Relaxed crystal structures

PrZrO2N (P21/c), relaxed in r2SCAN:
{"group": "P2_1/c", "cell": {"a": 5.782, "b": 5.915, "c": 9.966, "beta": 125.04}, "sites": [["Pr", "4e", 0.2254, 0.0449, 0.7444], ["Zr", "2a", 0, 0, 0], ["Zr", "2d", 0.5, 0, 0.5], ["O", "4e", 0.2273, 0.712, 0.4397], ["O", "4e", 0.3573, 0.0345, 0.2501], ["N", "4e", 0.1535, 0.2103, 0.4435]]}

PrB3O6 (C2/c), relaxed in r2SCAN:
{"group": "I2/a", "cell": {"a": 7.916, "b": 8.142, "c": 6.421, "beta": 93.85}, "sites": [["Pr", "4e", 0.25, 0.0519, 0], ["B", "4e", 0.25, 0.4713, 0], ["B", "8f", 0.0243, 0.6819, 0.1069], ["O", "8f", 0.1474, 0.5621, 0.1389], ["O", "8f", 0.3558, 0.3628, 0.1423], ["O", "8f", 0.0491, 0.836, 0.0491]]}

Pr2ONI (I-4m2), relaxed in r2SCAN:
{"group": "I-4m2", "cell": {"a": 4.207, "c": 13.802}, "sites": [["Pr", "4e", 0, 0, 0.327], ["O", "2c", 0, 0.5, 0.25], ["N", "2d", 0, 0.5, 0.75], ["I", "2a", 0, 0, 0]]}

Pr4O4TeSe (P4/mmm), relaxed in r2SCAN:
{"group": "P4/mmm", "cell": {"a": 4.046, "c": 12.894}, "sites": [["Pr", "2h", 0.5, 0.5, 0.1619], ["Pr", "2g", 0, 0, 0.3491], ["O", "4i", 0, 0.5, 0.2555], ["Te", "1a", 0, 0, 0], ["Se", "1d", 0.5, 0.5, 0.5]]}

PrYO2Te (P4/nmm), relaxed in r2SCAN:
{"group": "P4/nmm", "origin": 2, "cell": {"a": 4.01, "c": 12.781}, "sites": [["Pr", "2c", 0.25, 0.25, 0.0957], ["Y", "2c", 0.25, 0.25, 0.4186], ["O", "2a", 0.75, 0.25, 0], ["O", "2b", 0.75, 0.25, 0.5], ["Te", "2c", 0.25, 0.25, 0.7398]]}

PrSmO2Te (P4/nmm), relaxed in r2SCAN:
{"group": "P4/nmm", "origin": 2, "cell": {"a": 4.05, "c": 12.911}, "sites": [["Pr", "2c", 0.25, 0.25, 0.0934], ["Sm", "2c", 0.25, 0.25, 0.4138], ["O", "2a", 0.75, 0.25, 0], ["O", "2b", 0.75, 0.25, 0.5], ["Te", "2c", 0.25, 0.25, 0.7444]]}

PrTbO2Te (P4/mmm), relaxed in r2SCAN:
{"group": "P4/mmm", "cell": {"a": 4.012, "c": 12.807}, "sites": [["Pr", "2h", 0.5, 0.5, 0.1631], ["Tb", "2g", 0, 0, 0.3416], ["O", "4i", 0, 0.5, 0.2584], ["Te", "1a", 0, 0, 0], ["Te", "1d", 0.5, 0.5, 0.5]]}

PrAcO2Te (P4/nmm), relaxed in r2SCAN:
{"group": "P4/nmm", "origin": 2, "cell": {"a": 4.176, "c": 13.37}, "sites": [["Pr", "2c", 0.25, 0.25, 0.0857], ["Ac", "2c", 0.25, 0.25, 0.4028], ["O", "2a", 0.75, 0.25, 0], ["O", "2b", 0.75, 0.25, 0.5], ["Te", "2c", 0.25, 0.25, 0.7604]]}

Pr2O2Se (P-3m1), relaxed in r2SCAN:
{"group": "P-3m1", "cell": {"a": 4.047, "c": 7.106}, "sites": [["Pr", "2d", "1/3", "2/3", 0.288], ["O", "2d", "1/3", "2/3", 0.6256], ["Se", "1a", 0, 0, 0]]}

PrAcO2Te (Cmcm), relaxed in r2SCAN:
{"group": "Cmcm", "cell": {"a": 5.916, "b": 13.374, "c": 5.908}, "sites": [["Pr", "4c", 0, 0.5859, 0.25], ["Ac", "4c", 0, 0.9033, 0.25], ["O", "8e", 0.2549, 0, 0], ["Te", "4c", 0, 0.2492, 0.25]]}

PrAcO2Te (Pmmn), relaxed in r2SCAN:
{"group": "Pmmn", "origin": 2, "cell": {"a": 4.177, "b": 13.347, "c": 8.356}, "sites": [["Pr", "4e", 0.25, 0.0884, 0.1233], ["Ac", "4e", 0.25, 0.0948, 0.6269], ["O", "4e", 0.25, 0.9989, 0.8787], ["O", "4e", 0.25, 0.0013, 0.371], ["Te", "2b", 0.25, 0.75, 0.1144], ["Te", "2b", 0.25, 0.75, 0.6352]]}
